Relaxed structures from a DFT study of these cases:
- Sn on Zn's site with added H near the interface of amorphous Al2O3 on amorphous InGaZn4O7
- Sn on Zn's site near the interface of amorphous Al2O3 on amorphous InGaZn4O7

They can include metastable forms and reference structures, such as a clean host or a free molecule. Learned potentials proposed many of the starting structures, and made any amorphous part.

A periodic cell (Al52Ga11HIn11O155SnZn43, charge +3), relaxed in r2SCAN:
274
Lattice="11 0 0 0 11 0 0 0 25.5228" pbc="T T T"
O 2.182 0.277 0.065
Zn 0.545 1.299 0.127
Al 3.613 1.317 0.053
Zn 3.59 4.303 0.068
Zn 2.5 6.775 0.065
O 5.527 3.859 0.171
O 8.561 7.745 0.216
Al 10.667 4.571 0.333
Zn 10.551 7.885 0.428
Zn 5.101 8.661 0.365
Ga 6.656 0.506 0.485
In 7.54 5.83 0.624
O 7.001 9.733 0.601
O 3.209 8.753 0.741
Zn 8.624 2.341 1.378
O 3 5.575 1.43
O 6.006 7.203 1.441
O 3.95 1.87 1.718
O 10.426 1.571 1.805
O 6.867 1.382 2.106
O 7.748 4.005 2.058
O 10.801 4.457 2.145
In 7.708 8.459 2.14
O 0.771 7.62 2.192
In 5.706 3.198 2.261
Zn 1.302 5.734 2.438
Zn 4.463 6.498 2.351
Zn 2.319 8.84 2.488
O 8.669 6.645 2.689
Zn 10.654 10.892 2.687
Ga 3.044 0.933 3.025
O 9.488 9.393 2.986
O 1.666 10.644 2.994
Zn 0.332 2.772 3.145
O 4.897 4.884 3.34
Zn 10.366 7.654 3.535
In 8.923 4.805 3.629
O 3.748 7.878 3.604
O 6.896 9.57 3.717
Zn 6.332 0.592 3.787
O 4.392 10.946 3.84
O 2.139 2.367 3.864
O 5.408 2.491 4.427
O 1.878 5.391 4.376
Zn 5.169 8.971 4.389
In 3.435 3.842 4.622
Ga 8.655 10.044 4.613
O 10.17 3.345 4.739
O 10.312 0.203 4.759
Zn 5.755 5.787 4.852
Zn 2.457 7.202 4.861
Zn 1.064 10.39 4.927
O 0.947 8.431 4.984
O 9.938 6.316 5.096
O 7.703 0.515 5.272
O 7.556 4.983 5.311
Zn 4.419 0.585 5.65
O 6.419 7.433 5.576
Zn 9.473 1.658 5.836
In 0.356 4.815 5.755
O 8.943 8.694 5.844
Ga 8.181 6.849 5.915
O 4.602 4.726 6.092
O 2.442 0.205 6.154
In 6.404 3.267 6.193
O 4.638 9.557 6.267
O 1.825 3.591 6.669
In 10.732 8.003 6.652
Zn 1.508 1.682 6.917
O 3.026 7.475 6.851
O 5.359 1.454 7.047
H 3.964 7.252 7.035
Zn 7.102 0.361 7.146
O 8.053 2.217 7.234
Zn 5.987 8.448 7.245
Sn 2.916 9.565 7.326
O 0.466 6.169 7.445
O 10.716 1.472 7.556
O 0.947 9.385 7.699
O 8.659 6.957 7.776
Zn 4.668 5.185 7.983
O 6.265 4.158 8.178
O 6.897 9.811 8.318
Zn 2.079 6.612 8.423
O 5.427 6.961 8.397
Ga 1.989 3.762 8.544
Zn 4.279 1.269 8.629
Zn 9.774 2.814 8.615
Zn 0.155 10.918 8.695
Zn 7.327 5.709 8.831
O 2.542 2.041 8.874
O 3.8 10.313 8.927
Zn 7.029 2.595 8.976
Zn 10.174 5.713 8.984
O 3.113 5.08 9.133
O 8.762 4.415 9.305
In 8.383 8.605 9.327
O 0.394 3.999 9.401
O 9.616 10.216 9.662
O 2.356 7.755 9.861
O 5.737 1.394 9.951
O 8.609 2.055 10.118
O 10.399 7.191 10.219
Zn 5.717 10.3 10.158
Zn 5.444 7.279 10.321
O 1.204 10.979 10.336
O 7.473 7.061 10.372
Ga 8.62 0.381 10.826
In 2.839 9.596 10.808
In 2.174 1.706 11.045
Ga 1.033 7.29 11.072
Ga 8.444 3.689 11.167
O 4.791 8.874 11.212
O 7.347 10.142 11.184
O 6.602 3.9 11.29
Zn 3.45 5.109 11.29
Ga 5.408 2.472 11.431
O 3.712 3.19 11.438
Zn 0.42 4.399 11.383
Zn 10.806 10.029 11.507
O 3.599 0.329 11.77
O 9.618 4.978 11.812
Zn 8.927 6.939 11.761
O 4.947 6.163 11.892
O 1.686 5.787 12.008
O 0.7 2.664 12.142
O 1.202 8.817 12.07
O 9.732 0.425 12.261
O 9.426 8.649 12.603
Zn 6.45 5.305 12.757
O 8.452 2.677 12.88
Zn 4.77 7.839 12.989
Zn 7.781 9.585 13.037
O 5.693 1.589 13.104
Ga 10.181 2.014 13.181
Al 4.172 0.523 13.412
O 8 6.235 13.573
Zn 10.98 8.571 13.742
Zn 9.672 5.283 13.803
O 3.023 7.529 13.844
Al 2.004 6.078 14.042
Ga 7.12 2.434 14.129
Zn 4.316 3.275 14.112
O 6.366 8.329 14.075
O 3.209 1.678 14.2
Zn 1.579 2.689 14.168
O 2.719 4.43 14.189
O 0.208 6.655 14.199
O 6.173 4.078 14.307
O 4.242 9.971 14.311
O 0.25 1.221 14.389
O 10.503 3.701 14.384
O 7.217 10.646 14.574
O 1.246 9.608 14.822
Al 2.868 8.905 14.936
Al 7.58 7.308 14.964
Al 5.802 9.764 15.253
Al 0.375 10.983 15.551
O 7.814 1.89 15.748
O 9.087 7.809 15.791
O 9.715 10.403 15.926
Al 8.137 0.18 15.963
O 4.332 5.687 15.993
O 1.796 5.997 15.952
Al 0.159 6.71 16.044
O 4.59 3.235 16.145
Al 10.748 3.756 16.114
Al 2.942 4.446 16.145
Al 5.893 4.781 16.062
O 1.491 3.244 16.24
O 6.807 6.375 16.207
O 5.335 0.154 16.532
O 10.092 5.399 16.563
O 3.197 8.401 16.578
O 6.42 8.902 16.682
O 7.394 4.145 16.966
Al 9.731 8.956 16.962
O 0.902 0.523 17.055
Al 4.838 1.774 17.109
O 0.334 8.185 17.056
O 9.844 2.845 17.245
Al 3.531 6.49 17.417
Al 1.611 1.985 17.528
Al 7.955 2.515 17.535
Al 8.554 5.343 17.545
O 7.742 0.04 17.71
Al 6.432 7.456 17.792
Al 1.927 8.645 17.822
O 3.281 1.529 17.928
O 3.059 4.727 17.921
Al 6.093 10.246 17.969
O 6.161 2.333 18.201
O 5.041 6.537 18.429
O 7.797 6.596 18.549
O 2.426 7.19 18.619
O 9.466 9.424 18.658
O 2.216 10.029 18.831
O 1.088 2.931 18.918
O 8.777 1.902 19.114
Al 10.195 3.062 19.112
O 9.175 4.567 19.094
O 5.973 8.814 19.06
Al 8.943 0.14 19.243
Al 3.324 0.337 19.244
O 5.088 0.13 19.305
Al 2.499 4.171 19.472
Al 5.739 3.096 19.718
O 3.933 3.102 20.106
O 6.455 4.689 20.055
O 1.132 5.28 20.063
Al 8.182 5.614 20.15
Al 5.19 5.926 20.084
O 0.719 8.398 20.139
Al 9.991 8.496 20.059
O 10.672 0.242 20.263
Al 2.009 6.949 20.324
Al 1.179 10.131 20.412
O 9.329 6.984 20.471
O 3.567 5.577 20.643
Al 5.03 8.645 20.559
O 7.749 10.793 20.554
Al 6.099 0.338 20.837
O 2.443 0.417 20.787
O 10.535 3.024 20.956
O 3.295 8.337 20.966
O 5.904 2.06 21.145
O 5.838 7.161 21.198
Al 0.563 4.366 21.428
Al 10.74 1.418 21.67
O 9.51 9.175 21.652
O 5.29 9.987 21.654
Al 4.263 2.618 21.844
O 8.356 5.54 22.028
O 2.168 3.77 22.081
O 1.812 6.622 22.14
Al 9.009 7.292 22.19
Al 8.393 10.476 22.228
O 0.954 10.045 22.362
O 9.231 1.116 22.524
Al 3.278 5.335 22.506
Al 2.352 0.304 22.573
Al 2.943 8.085 22.722
O 3.958 1.143 22.783
O 4.7 4.074 22.822
O 6.832 0.316 23.015
O 1.06 1.589 22.962
O 10.781 4.817 22.978
O 7.624 7.915 23.032
Al 5.954 7.227 23.085
O 4.18 6.849 23.187
Al 8.949 4.57 23.331
O 10.399 7.489 23.306
O 7.547 3.374 23.4
Al 10.603 9.308 23.373
Al 5.069 10.57 23.379
Al 7.897 1.656 23.54
O 3.252 9.846 23.5
Al 0.769 6.357 23.642
Al 1.634 3.242 23.776
O 8.957 9.942 23.906
Al 6.034 4.205 23.988
O 2.31 5.109 24.129
O 5.76 8.877 24.098
O 6.492 5.877 24.224
O 1.887 7.882 24.19
Al 7.706 8.879 24.565
O 2.993 2.698 24.776
Al 2.109 9.547 25.008
O 5.045 0.397 25.103
O 0.382 3.151 25.107
O 9.059 4.737 25.124
O 0.283 9.551 25.107
O 8.031 1.479 25.273
O 0.373 6.133 25.457

A periodic cell (Al52Ga11HIn11O155SnZn43, charge +3), relaxed in r2SCAN:
274
Lattice="11 0 0 0 11 0 0 0 25.5228" pbc="T T T"
O 2.181 0.284 0.049
Al 3.613 1.324 0.039
Zn 0.544 1.304 0.116
Zn 3.587 4.316 0.069
Zn 2.461 6.787 0.098
O 5.529 3.87 0.169
O 8.553 7.734 0.211
Al 10.668 4.575 0.341
Zn 10.542 7.886 0.431
Zn 5.092 8.648 0.363
Ga 6.654 0.5 0.482
In 7.526 5.817 0.622
O 6.999 9.727 0.597
O 3.203 8.758 0.747
Zn 8.617 2.346 1.368
O 2.989 5.574 1.438
O 5.996 7.192 1.44
O 3.94 1.879 1.705
O 10.418 1.576 1.791
O 6.859 1.378 2.102
O 7.742 4.002 2.058
In 7.702 8.446 2.132
O 10.802 4.461 2.153
O 0.771 7.62 2.185
In 5.698 3.19 2.258
Zn 4.449 6.501 2.363
Zn 1.304 5.739 2.475
Zn 2.321 8.834 2.506
O 8.671 6.644 2.697
Zn 10.631 10.889 2.657
Ga 3.028 0.934 3.001
O 9.479 9.391 2.971
O 1.645 10.649 2.97
Zn 0.322 2.763 3.142
O 4.891 4.87 3.329
Zn 10.367 7.66 3.53
In 8.925 4.799 3.627
O 3.737 7.879 3.612
O 6.89 9.562 3.699
Zn 6.316 0.566 3.768
O 4.362 10.944 3.824
O 2.129 2.36 3.863
O 5.389 2.47 4.431
O 1.887 5.411 4.395
Zn 5.178 8.951 4.398
In 3.424 3.841 4.614
Ga 8.642 10.036 4.604
O 10.285 0.211 4.741
O 10.168 3.337 4.739
Zn 5.746 5.775 4.84
Zn 1.038 10.402 4.89
Zn 2.494 7.223 4.957
O 0.91 8.455 4.983
O 9.945 6.302 5.098
O 7.674 0.495 5.271
O 7.556 4.971 5.304
Zn 4.42 0.633 5.613
O 6.415 7.412 5.566
Zn 9.443 1.65 5.824
In 0.369 4.79 5.756
O 8.938 8.684 5.829
Ga 8.17 6.837 5.9
O 4.609 4.705 6.073
O 2.401 0.128 6.179
In 6.395 3.257 6.197
O 4.78 9.651 6.243
In 10.718 7.921 6.613
O 1.851 3.569 6.67
O 3.033 7.58 6.808
Zn 1.545 1.662 6.954
Zn 7.04 0.298 7.125
O 5.341 1.457 7.053
O 8.051 2.193 7.23
Zn 5.899 8.352 7.254
Sn 3.038 9.507 7.258
O 0.508 6.135 7.446
O 10.722 1.484 7.542
O 8.71 6.944 7.752
Zn 4.692 5.272 7.911
O 0.902 9.324 7.865
O 6.244 4.131 8.172
Zn 2.265 6.607 8.275
O 6.871 9.759 8.334
Ga 2.007 3.787 8.545
O 5.596 6.894 8.49
Zn 4.27 1.261 8.636
Zn 9.738 2.824 8.584
H 1.144 8.777 8.7
Zn 0.082 0.03 8.756
Zn 7.324 5.692 8.834
O 2.54 2.053 8.886
O 3.785 10.303 8.911
Zn 7.006 2.568 8.959
Zn 10.202 5.703 8.965
O 3.151 5.101 9.132
O 8.768 4.426 9.3
In 8.405 8.567 9.276
O 0.402 3.992 9.391
O 2.075 7.936 9.642
O 9.584 10.213 9.686
O 5.73 1.377 9.952
O 8.599 2.056 10.112
Zn 5.727 10.252 10.119
O 10.351 7.204 10.195
O 1.185 10.99 10.346
O 7.525 7.074 10.413
Zn 5.536 7.25 10.393
Ga 8.583 0.386 10.843
In 2.833 9.606 10.804
Ga 0.991 7.294 11.022
In 2.175 1.715 11.054
Ga 8.45 3.694 11.155
O 4.75 8.832 11.188
O 7.293 10.188 11.244
O 6.607 3.904 11.296
Zn 3.477 5.096 11.292
Ga 5.423 2.466 11.426
O 3.724 3.184 11.443
Zn 0.433 4.404 11.365
Zn 10.789 10.027 11.53
O 3.59 0.324 11.773
O 9.632 4.976 11.811
Zn 8.942 6.949 11.783
O 1.706 5.817 11.929
O 4.957 6.151 11.936
O 1.209 8.8 12.046
O 0.705 2.678 12.147
O 9.726 0.44 12.257
O 9.445 8.663 12.622
Zn 6.473 5.292 12.777
O 8.453 2.689 12.882
Zn 4.774 7.841 13.006
O 5.693 1.595 13.108
Zn 7.789 9.591 13.05
Ga 10.181 2.022 13.179
Al 4.176 0.528 13.411
O 8.016 6.235 13.585
Zn 0.009 8.565 13.743
Zn 9.682 5.272 13.799
O 3.027 7.541 13.853
Ga 7.124 2.43 14.132
Zn 4.317 3.28 14.108
Al 2.02 6.093 14.069
O 6.375 8.332 14.08
O 3.209 1.685 14.193
Zn 1.577 2.693 14.17
O 2.717 4.441 14.18
O 0.225 6.649 14.196
O 6.178 4.073 14.32
O 4.252 9.977 14.312
O 0.252 1.218 14.381
O 10.508 3.696 14.393
O 7.222 10.655 14.584
O 1.256 9.617 14.817
Al 2.878 8.919 14.944
Al 7.589 7.311 14.972
Al 5.81 9.77 15.26
Al 0.377 10.986 15.549
O 7.82 1.895 15.753
O 9.103 7.801 15.798
O 9.719 10.403 15.928
Al 8.144 0.185 15.971
O 4.332 5.685 15.993
O 1.803 6.005 15.966
Al 0.158 6.714 16.047
O 4.582 3.235 16.145
Al 10.751 3.755 16.122
Al 5.896 4.784 16.067
O 1.495 3.245 16.241
Al 2.949 4.44 16.152
O 6.805 6.38 16.208
O 5.335 0.155 16.538
O 10.099 5.398 16.57
O 3.205 8.41 16.584
O 6.435 8.907 16.685
O 7.396 4.149 16.972
Al 9.738 8.958 16.967
O 0.906 0.525 17.052
Al 4.837 1.776 17.113
O 0.343 8.193 17.055
O 9.847 2.844 17.252
Al 3.529 6.489 17.418
Al 1.613 1.986 17.532
Al 7.955 2.518 17.541
Al 8.56 5.344 17.552
O 7.745 0.047 17.716
Al 6.433 7.458 17.793
Al 1.933 8.651 17.827
O 3.283 1.529 17.933
O 3.062 4.726 17.926
Al 6.096 10.251 17.976
O 6.16 2.337 18.201
O 5.042 6.535 18.426
O 7.798 6.598 18.55
O 2.428 7.193 18.621
O 9.468 9.426 18.66
O 2.219 10.035 18.836
O 1.089 2.933 18.92
O 8.775 1.907 19.121
Al 10.196 3.063 19.118
O 9.178 4.569 19.1
O 5.967 8.815 19.059
Al 8.945 0.143 19.249
O 5.092 0.135 19.312
Al 3.328 0.342 19.252
Al 2.501 4.174 19.479
Al 5.739 3.096 19.722
O 3.934 3.1 20.108
O 6.456 4.689 20.057
O 1.13 5.284 20.063
Al 5.189 5.925 20.082
O 0.72 8.402 20.139
Al 9.992 8.499 20.061
Al 8.182 5.615 20.153
O 10.672 0.245 20.263
Al 2.008 6.952 20.325
Al 1.18 10.135 20.415
O 9.329 6.987 20.471
O 3.566 5.577 20.641
Al 5.027 8.645 20.559
O 7.75 10.791 20.556
Al 6.101 0.339 20.849
O 2.442 0.421 20.793
O 10.535 3.025 20.959
O 3.293 8.338 20.967
O 5.905 2.062 21.15
O 5.838 7.161 21.193
Al 0.562 4.37 21.428
Al 10.74 1.419 21.674
O 9.514 9.178 21.654
O 5.287 9.985 21.655
Al 4.261 2.618 21.847
O 8.359 5.542 22.03
O 2.167 3.773 22.077
O 1.81 6.625 22.139
Al 9.01 7.293 22.191
Al 8.393 10.473 22.231
O 0.951 10.051 22.366
O 9.23 1.115 22.525
Al 3.277 5.338 22.506
Al 2.349 0.307 22.579
Al 2.944 8.084 22.725
O 3.957 1.143 22.787
O 4.699 4.076 22.819
O 6.829 0.315 23.009
O 1.058 1.595 22.967
O 10.781 4.817 22.98
O 7.622 7.922 23.024
Al 5.953 7.227 23.08
O 4.182 6.848 23.18
Al 8.949 4.572 23.335
O 10.399 7.49 23.306
O 7.546 3.376 23.399
Al 10.602 9.309 23.376
Al 5.066 10.565 23.381
Al 7.893 1.656 23.536
O 3.251 9.844 23.5
Al 0.77 6.358 23.643
Al 1.633 3.254 23.777
O 8.954 9.94 23.909
Al 6.032 4.208 23.983
O 2.305 5.113 24.127
O 5.756 8.873 24.098
O 6.496 5.878 24.214
O 1.888 7.881 24.194
Al 7.702 8.874 24.564
O 2.999 2.71 24.767
Al 2.107 9.549 25.011
O 5.044 0.397 25.099
O 0.387 3.16 25.111
O 9.059 4.732 25.13
O 0.281 9.551 25.11
O 8.024 1.477 25.268
O 0.367 6.137 25.456

A periodic cell (Al52Ga11HIn11O155SnZn43, charge +3), relaxed in r2SCAN:
274
Lattice="11 0 0 0 11 0 0 0 25.5228" pbc="T T T"
O 2.182 0.288 0.046
Al 3.613 1.328 0.041
Zn 0.541 1.3 0.125
Zn 3.584 4.319 0.067
Zn 2.448 6.797 0.116
O 5.524 3.868 0.171
O 8.557 7.748 0.209
Al 10.669 4.573 0.342
Zn 10.541 7.887 0.425
Zn 5.088 8.653 0.365
Ga 6.649 0.505 0.487
In 7.54 5.829 0.633
O 6.998 9.733 0.601
O 3.2 8.763 0.753
Zn 8.614 2.344 1.373
O 2.99 5.573 1.441
O 5.996 7.201 1.437
O 3.94 1.883 1.706
O 10.412 1.571 1.796
O 6.856 1.379 2.108
O 7.739 3.997 2.06
In 7.697 8.454 2.137
O 10.802 4.462 2.152
O 0.77 7.619 2.159
In 5.695 3.196 2.26
Zn 4.453 6.505 2.359
Zn 1.303 5.739 2.473
Zn 2.312 8.839 2.515
O 8.656 6.631 2.659
Zn 10.626 10.889 2.675
Ga 3.026 0.941 3.005
O 9.475 9.383 2.991
O 1.643 10.658 2.97
Zn 0.316 2.768 3.139
O 4.895 4.883 3.336
Zn 10.381 7.657 3.518
In 8.903 4.807 3.631
O 3.74 7.882 3.606
O 6.889 9.556 3.718
Zn 6.312 0.574 3.777
O 4.369 10.95 3.816
O 2.125 2.375 3.853
O 5.38 2.482 4.43
O 1.881 5.416 4.392
Zn 5.158 8.973 4.403
In 3.423 3.85 4.609
Ga 8.639 10.033 4.622
O 10.283 0.21 4.75
O 10.152 3.342 4.735
Zn 5.744 5.792 4.851
O 0.927 8.45 4.916
Zn 1.044 10.411 4.9
Zn 2.514 7.221 4.959
O 9.921 6.331 5.075
O 7.673 0.501 5.272
O 7.548 4.981 5.316
Zn 4.39 0.62 5.622
O 6.411 7.422 5.595
In 0.342 4.809 5.731
Zn 9.438 1.65 5.836
Ga 8.176 6.862 5.916
O 8.936 8.71 5.888
O 2.414 0.2 6.142
O 4.596 4.718 6.08
In 6.379 3.268 6.196
O 4.687 9.638 6.252
In 10.771 8.014 6.608
O 1.812 3.589 6.672
O 3.034 7.56 6.82
Zn 1.493 1.678 6.924
O 5.332 1.46 7.048
Zn 7.022 0.312 7.115
O 8.031 2.201 7.232
Zn 5.793 8.346 7.259
Sn 2.912 9.518 7.255
O 0.432 6.151 7.418
O 10.698 1.469 7.558
O 0.926 9.373 7.742
O 8.67 6.924 7.773
Zn 4.673 5.29 7.922
O 6.222 4.138 8.181
Zn 2.154 6.573 8.181
O 6.814 9.772 8.32
Ga 1.999 3.78 8.54
O 5.58 6.906 8.54
Zn 4.252 1.24 8.617
Zn 9.731 2.802 8.597
Zn 0.11 10.904 8.68
Zn 7.322 5.682 8.805
O 2.538 2.055 8.886
O 3.743 10.287 8.907
Zn 6.984 2.563 8.951
Zn 10.189 5.697 8.966
O 3.116 5.121 9.118
In 8.368 8.588 9.178
O 8.763 4.419 9.31
O 0.401 3.988 9.405
O 9.563 10.195 9.664
O 2.417 7.69 9.816
O 5.709 1.369 9.948
O 8.571 2.052 10.114
H 3.29 7.363 10.089
Zn 5.713 10.247 10.1
O 10.494 7.162 10.201
O 1.156 0.006 10.34
O 7.597 7.096 10.401
Zn 5.653 7.267 10.45
Ga 8.571 0.376 10.828
In 2.808 9.706 10.801
In 2.149 1.74 11.029
Ga 1.042 7.236 11.129
Ga 8.438 3.693 11.155
O 4.705 8.82 11.167
O 6.595 3.897 11.315
Zn 3.511 5.053 11.345
O 7.264 10.202 11.251
Ga 5.421 2.443 11.432
O 3.724 3.166 11.449
Zn 0.417 4.396 11.365
Zn 10.759 9.998 11.479
O 3.576 0.369 11.797
O 9.625 4.978 11.814
Zn 8.995 6.955 11.765
O 4.971 6.162 11.941
O 1.74 5.762 12.005
O 1.237 8.814 12.004
O 9.722 0.43 12.238
O 0.703 2.679 12.16
O 9.467 8.671 12.602
Zn 6.483 5.287 12.797
O 8.457 2.69 12.888
Zn 4.765 7.859 13.013
Zn 7.797 9.596 13.042
O 5.687 1.598 13.127
Ga 10.179 2.006 13.171
Al 4.168 0.535 13.436
O 8.023 6.247 13.581
Zn 0.007 8.587 13.749
Zn 9.674 5.267 13.807
O 3.02 7.535 13.852
Ga 7.131 2.431 14.14
Zn 4.33 3.262 14.141
Al 2.022 6.073 14.075
O 6.38 8.336 14.072
Zn 1.58 2.688 14.178
O 2.738 4.426 14.196
O 0.226 6.665 14.18
O 3.212 1.672 14.254
O 6.186 4.074 14.334
O 4.256 9.967 14.31
O 0.248 1.216 14.379
O 10.52 3.703 14.395
O 7.234 10.653 14.584
O 1.263 9.623 14.806
Al 2.879 8.912 14.948
Al 7.591 7.314 14.973
Al 5.818 9.772 15.26
Al 0.383 10.989 15.551
O 7.827 1.895 15.759
O 9.111 7.807 15.789
O 9.726 10.403 15.928
Al 8.151 0.185 15.975
O 4.331 5.69 16.001
O 1.787 5.99 15.954
Al 0.151 6.72 16.035
Al 10.76 3.764 16.125
Al 5.898 4.786 16.08
O 1.5 3.243 16.248
O 4.598 3.242 16.168
Al 2.949 4.441 16.161
O 6.803 6.384 16.206
O 5.343 0.155 16.537
O 10.098 5.405 16.567
O 3.203 8.405 16.585
O 6.44 8.905 16.683
O 7.401 4.154 16.979
O 0.348 8.195 17.048
Al 9.742 8.959 16.968
O 0.912 0.525 17.053
Al 4.846 1.774 17.123
O 9.852 2.855 17.254
Al 3.542 6.487 17.434
Al 1.62 1.984 17.538
Al 7.963 2.522 17.546
Al 8.571 5.341 17.561
O 7.752 0.04 17.718
Al 6.44 7.457 17.796
Al 1.934 8.648 17.832
O 3.29 1.527 17.937
O 3.061 4.73 17.932
Al 6.103 10.249 17.979
O 6.172 2.334 18.208
O 5.054 6.528 18.432
O 7.807 6.599 18.549
O 2.434 7.192 18.625
O 9.474 9.424 18.661
O 2.224 10.034 18.836
O 1.096 2.931 18.925
O 8.784 1.905 19.118
Al 10.204 3.062 19.122
O 9.184 4.569 19.107
O 5.968 8.812 19.058
O 5.099 0.135 19.313
Al 8.951 0.142 19.252
Al 3.334 0.338 19.256
Al 2.507 4.175 19.488
Al 5.748 3.095 19.727
O 3.942 3.101 20.11
O 6.464 4.689 20.06
O 1.133 5.285 20.065
Al 5.196 5.923 20.092
O 0.724 8.402 20.134
Al 9.996 8.498 20.064
Al 8.187 5.616 20.16
O 10.675 0.245 20.263
Al 2.012 6.951 20.329
Al 1.184 10.135 20.417
O 9.333 6.987 20.475
O 3.569 5.576 20.643
Al 5.031 8.643 20.562
O 7.753 10.79 20.555
O 2.447 0.42 20.793
Al 6.107 0.339 20.855
O 10.539 3.025 20.96
O 3.297 8.336 20.969
O 5.911 2.062 21.154
O 5.844 7.161 21.197
Al 0.564 4.37 21.43
Al 10.742 1.419 21.676
O 9.518 9.179 21.654
O 5.289 9.984 21.655
Al 4.268 2.62 21.85
O 8.36 5.544 22.034
O 2.17 3.773 22.076
O 1.814 6.626 22.141
Al 9.012 7.295 22.195
Al 8.396 10.474 22.232
O 0.954 10.051 22.363
O 9.23 1.117 22.524
Al 3.28 5.337 22.511
Al 2.352 0.307 22.58
Al 2.948 8.084 22.729
O 3.961 1.143 22.784
O 4.704 4.079 22.82
O 6.83 0.316 23.005
O 1.061 1.595 22.964
O 10.781 4.817 22.98
O 7.624 7.927 23.026
Al 5.958 7.228 23.087
O 4.186 6.848 23.18
Al 8.949 4.573 23.339
O 10.403 7.492 23.307
O 7.547 3.377 23.401
Al 10.605 9.311 23.376
Al 5.067 10.565 23.382
Al 7.894 1.657 23.538
O 3.252 9.845 23.501
Al 0.774 6.357 23.646
Al 1.634 3.252 23.777
O 8.957 9.945 23.908
Al 6.035 4.211 23.991
O 2.304 5.112 24.126
O 5.758 8.876 24.1
O 6.502 5.88 24.221
O 1.892 7.881 24.197
Al 7.703 8.882 24.566
O 3.002 2.711 24.763
Al 2.108 9.551 25.013
O 5.043 0.4 25.099
O 0.387 3.155 25.112
O 9.06 4.732 25.132
O 0.283 9.555 25.106
O 8.021 1.478 25.27
O 0.366 6.133 25.452
